Relaxed surfaces of P2I4Cd5 (Cm)

Miller indices refer to the conventional cell with roughly a = 7.7 Å, b = 13.3 Å, c = 7.7 Å, beta = 108.9°. A slab's termination, or an adsorbate's site, needn't be the most stable one. Unless it was free, the lattice is the bulk crystal's, which may come from another functional.

A (111) slab (15 Cd, 12 I and 6 P atoms), relaxed in r2SCAN+rVV10 with the first 14 atoms held:
33
Lattice="7.7028 0 0 -2.5583 11.5268 0 0 0 27.4059" pbc="T T F"
Cd 4.074 10.444 11.417
P -1.243 11.028 11.64
I 3.927 5.256 11.762
Cd 0.2 9.196 12.462
P 2.599 9.313 13.045
I -0.065 3.6 13.119
Cd 1.303 1.077 13.536
Cd 3.525 7.251 14.034
I 3.914 1.922 14.49
I -1.253 7.637 14.532
Cd 2.621 10.874 14.953
Cd 0.226 5.286 15.644
P 2.612 5.869 15.867
I 0.079 0.098 15.989
P 5.205 5.036 7.08
Cd 3.151 4.031 7.778
Cd 6.554 3.41 8.306
P 1.242 2.987 8.839
I 3.823 8.963 8.896
Cd 5.05 6.467 9.124
Cd 2.254 1.111 10.071
I 5.174 1.331 10.141
I 0.018 7.105 10.277
Cd 1.336 4.599 10.763
Cd 3.981 3.985 16.678
P 6.385 4.212 17.313
I 1.427 10.05 17.407
Cd 0.324 2.468 17.687
Cd 2.669 7.492 17.753
I 2.805 2.301 18.786
Cd -0.939 6.13 18.8
I 5.147 8.37 18.939
I 1.38 6.63 20.219

A (010) slab (20 Cd, 16 I and 8 P atoms), relaxed in r2SCAN+rVV10 with the first 18 atoms held:
44
Lattice="7.6996 0 0 -2.5118 14.6122 0 0 0 27.7236" pbc="T T F"
P 7.68 0.001 11.644
Cd 2.566 4.842 11.624
P 2.575 7.307 11.644
Cd 5.16 12.148 11.624
I 5.18 3.565 11.72
I 0.074 10.871 11.72
Cd 0.937 0.526 13.862
I 1.219 3.568 13.862
I 6.438 7.219 13.862
Cd 3.531 7.832 13.862
I 3.813 10.874 13.862
I 1.333 14.525 13.862
I 5.18 3.565 16.003
I 0.074 10.871 16.003
P 7.68 0.001 16.08
Cd 2.566 4.842 16.099
P 2.575 7.307 16.08
Cd 5.16 12.148 16.099
I 5.191 3.608 7.071
I -2.324 14.558 7.124
Cd 5.435 0.969 7.864
P -1.159 7.405 8.963
I 1.335 3.578 9.347
Cd 6.404 4.957 9.315
P 3.813 0.027 9.429
I 3.958 10.78 9.357
Cd 1.399 0.604 9.709
Cd 1.664 12.285 9.877
Cd 4.472 7.644 10.167
Cd 0.223 7.758 10.962
Cd 5.262 0.603 11.412
Cd 0.156 7.909 16.312
Cd 5.328 0.452 16.761
Cd 1.878 0.338 17.557
Cd 6.77 4.979 17.847
Cd 3.993 7.91 18.014
P 6.407 7.333 18.295
I 1.364 3.474 18.366
I 3.929 10.884 18.377
Cd 1.298 12.264 18.408
P 3.947 0.098 18.76
Cd 0.33 8.275 19.86
I 2.781 7.252 20.6
I 0.086 10.914 20.653

A (11-2) slab (15 Cd, 12 I and 6 P atoms), relaxed in r2SCAN+rVV10 with the first 12 atoms held:
33
Lattice="7.7028 0 0 1.3029 13.2814 0 0 0 26.3802" pbc="T T F"
P 7.709 3.696 11.568
Cd 5.31 3.173 11.853
Cd 7.71 8.755 11.949
I 6.486 11.389 12.155
I 3.857 5.613 12.726
Cd 0.933 5.252 13.243
Cd 3.883 10.623 13.179
I 2.493 13.176 13.332
P 7.722 7.413 14.017
I 5.17 1.703 14.527
Cd 5.336 7.374 14.641
P 3.861 9.265 15.237
I 6.468 4.026 7.174
I 2.518 5.907 8.268
Cd 4.134 3.704 8.622
I 1.549 13.144 9.031
Cd 7.757 5.144 9.535
I 6.449 7.697 9.649
Cd 5.464 0.168 10.064
P 3.803 1.918 10.281
I 2.605 9.506 10.921
Cd 1.415 1.766 10.957
Cd 1.439 8.904 15.312
Cd 2.545 1.166 15.538
I 1.297 3.732 15.848
Cd 4.76 11.025 16.642
I 7.726 11.089 16.782
Cd 6.337 3.2 17.006
I 4.996 5.647 16.996
P 3.818 13.061 17.64
Cd 0.161 0.286 18.204
Cd 4.427 0.917 18.583
P 6.46 2.003 19.205

A (021) slab (15 Cd, 12 I and 6 P atoms), relaxed in r2SCAN+rVV10 with the first 13 atoms held:
33
Lattice="7.6996 0 0 -1.2559 9.894 0 0 0 28.5904" pbc="T T F"
I 6.436 4.791 11.547
Cd 2.698 1.219 12.117
P 5.086 0.6 12.243
I 2.475 6.238 13.127
Cd 6.547 2.29 13.289
P 1.237 2.108 13.894
Cd 3.822 8.687 13.92
I 6.436 7.68 14.71
Cd 2.193 3.992 15.178
Cd 1.228 0.274 15.542
I 5.1 3.539 15.591
I 2.586 9.29 16.474
Cd 6.547 5.718 17.043
P 0.036 5.797 6.943
Cd 5.712 6.741 7.815
I 6.388 1.663 8.095
Cd 1.51 7.187 8.294
Cd -0.076 4.106 8.774
P 3.816 7.588 9.058
I 2.559 3.219 9.843
Cd 4.855 9.602 10.164
Cd 3.869 5.667 10.629
I 0.04 8.948 10.601
P 1.248 5.078 17.217
I -0.09 0.869 18.115
Cd 2.663 6.859 18.18
P 5.052 6.581 18.875
Cd 1.406 3.379 18.995
Cd -0.971 8.249 19.454
I 3.8 2.221 19.986
Cd 5.413 4.488 20.081
I 1.491 8.136 20.607
I -0.029 3.655 21.478

A (22-1) slab (20 Cd, 16 I and 8 P atoms), relaxed in r2SCAN+rVV10 with the first 17 atoms held:
44
Lattice="7.7028 0 0 -1.2554 14.7732 0 0 0 27.0829" pbc="T T F"
P 1.316 8.202 11.104
Cd 6.632 7.711 11.49
I 6.341 4.679 11.642
I 3.857 1.067 12.199
Cd 0.933 0.442 12.275
I 0.079 12.241 12.823
Cd 5.179 10.967 12.936
Cd 2.758 7.968 13.097
P 5.158 8.528 13.297
I 2.618 4.995 13.786
Cd 0.007 3.742 14.022
P 0.019 1.306 14.402
Cd 5.336 0.816 14.788
I 3.789 12.556 14.94
I 1.306 8.945 15.497
Cd 6.084 8.319 15.573
I 6.486 5.346 16.121
I 6.465 4.22 7.245
P 4.014 0.013 7.411
Cd 4.412 2.384 7.662
I -0.03 11.675 8.364
Cd 0.655 14.609 8.63
I 5.364 7.963 8.827
I 2.665 4.264 9.31
Cd 4.177 14.647 9.446
Cd -0.022 3.09 9.563
Cd 2.906 7.099 9.634
P 0.032 0.666 9.99
I 3.923 11.837 10.518
Cd 1.266 10.64 10.568
Cd 3.85 4.203 16.305
Cd 1.421 1.099 16.425
P 3.819 1.722 16.559
I 0.052 12.847 17.029
Cd 5.161 11.513 17.217
P 5.09 9.099 17.714
Cd 5.413 1.12 18.267
Cd 2.723 8.429 18.325
I 2.508 5.556 18.364
I 0.225 1.831 19.038
Cd 1.544 11.511 19.043
Cd -0.66 9.062 19.136
I 3.933 13.174 19.383
P 1.436 9.409 20.264

A (110) slab (10 Cd, 8 I and 4 P atoms), relaxed in r2SCAN+rVV10 with the first 7 atoms held:
22
Lattice="7.7028 0 0 1.2964 7.6437 0 0 0 26.3396" pbc="T T F"
Cd 2.758 3.962 11.179
P 5.158 4.381 11.601
Cd 5.179 6.737 12.328
I 6.486 0.292 12.775
Cd 6.084 3.211 13.564
I 1.306 3.808 13.766
I 3.789 7.306 14.821
I 5.462 5.525 7.009
Cd 3.048 5.259 8.056
I 6.458 1.569 8.293
Cd 6.568 4.141 9.558
P 1.211 5.086 9.558
Cd 8.919 7.503 10.205
I 2.628 0.947 10.426
P 5.181 3.073 15.855
Cd 2.907 2.242 16.429
Cd 5.187 5.425 16.635
I 7.723 6.771 16.955
Cd 7.11 2.31 17.14
Cd 1.637 4.748 18.2
P 1.452 2.318 18.423
I 3.892 6.235 19.018

A (001) slab (10 Cd, 8 I and 4 P atoms), relaxed in r2SCAN+rVV10 with the first 11 atoms held:
22
Lattice="7.6996 0 0 3.8498 6.6718 0 0 0 25.9702" pbc="T T F"
Cd 8.927 2.237 10.198
Cd 5.078 4.434 10.198
I 7.58 0 11.471
I 3.842 2.142 11.474
I 7.692 4.53 11.474
Cd 7.299 0 14.513
Cd 3.953 2.542 14.496
Cd 7.803 4.13 14.496
P 6.342 2.218 15.038
P 10.192 4.454 15.038
I 2.507 0 15.126
I 5.076 0 6.89
Cd 2.203 0 7.493
Cd 6.515 2.489 7.466
Cd 2.666 4.183 7.466
P 8.928 2.226 7.666
P 5.079 4.445 7.666
Cd 6.333 2.218 17.578
Cd 10.183 4.454 17.578
I 4.982 0 18.704
I 8.943 2.159 18.679
I 5.093 4.513 18.679
